Relaxed crystal structures

CrP2O6 (C2/c), relaxed in r2SCAN+U:
{"group": "C2/c", "cell": {"a": 10.193, "b": 9.018, "c": 4.966, "beta": 109.51}, "sites": [["Cr", "4e", 0, 0.1118, 0.25], ["P", "8f", 0.2154, 0.4083, 0.2352], ["O", "8f", 0.1277, 0.0796, 0.658], ["O", "8f", 0.1509, 0.2598, 0.1846], ["O", "8f", 0.1558, 0.4958, 0.4508]]}

VP2O6 (C2/c), relaxed in r2SCAN+U:
{"group": "C2/c", "cell": {"a": 9.903, "b": 8.915, "c": 4.987, "beta": 107.14}, "sites": [["V", "4e", 0, 0.1018, 0.25], ["P", "8f", 0.2101, 0.4094, 0.234], ["O", "8f", 0.1313, 0.0757, 0.6728], ["O", "8f", 0.1481, 0.2576, 0.194], ["O", "8f", 0.1476, 0.4973, 0.4518]]}

Cr2(PO4)(P2O7) (C2/c), relaxed in r2SCAN+U:
{"group": "C2/c", "cell": {"a": 11.436, "b": 8.37, "c": 8.713, "beta": 113.72}, "sites": [["Cr", "8f", 0.1259, 0.2392, 0.0391], ["P", "4e", 0, 0.0426, 0.25], ["P", "8f", 0.1097, 0.4364, 0.7099], ["O", "4e", 0, 0.4796, 0.25], ["O", "8f", 0.0446, 0.3232, 0.5652], ["O", "8f", 0.0769, 0.056, 0.9047], ["O", "8f", 0.0949, 0.1474, 0.2122], ["O", "8f", 0.1856, 0.4329, 0.1754], ["O", "8f", 0.1901, 0.3417, 0.8718]]}

Cr7(PO4)6 (P-1), relaxed in r2SCAN+U:
{"group": "P-1", "cell": {"a": 6.26, "b": 8.012, "c": 9.352, "alpha": 107.48, "beta": 107.96, "gamma": 100.75}, "sites": [["Cr", "1a", 0, 0, 0], ["Cr", "2i", 0.0472, 0.7094, 0.5259], ["Cr", "2i", 0.3024, 0.8322, 0.3209], ["Cr", "2i", 0.3781, 0.462, 0.1071], ["P", "2i", 0.0985, 0.5995, 0.8355], ["P", "2i", 0.2214, 0.1467, 0.7585], ["P", "2i", 0.3947, 0.243, 0.3627], ["O", "2i", 0.0052, 0.1788, 0.6427], ["O", "2i", 0.0785, 0.5487, 0.6561], ["O", "2i", 0.1151, 0.5275, 0.1596], ["O", "2i", 0.1272, 0.7975, 0.9168], ["O", "2i", 0.2039, 0.9466, 0.7014], ["O", "2i", 0.2198, 0.2126, 0.9312], ["O", "2i", 0.2515, 0.3008, 0.462], ["O", "2i", 0.2752, 0.0399, 0.241], ["O", "2i", 0.3193, 0.5474, 0.9215], ["O", "2i", 0.3609, 0.7341, 0.5084], ["O", "2i", 0.4371, 0.3613, 0.2692], ["O", "2i", 0.451, 0.2596, 0.7563]]}
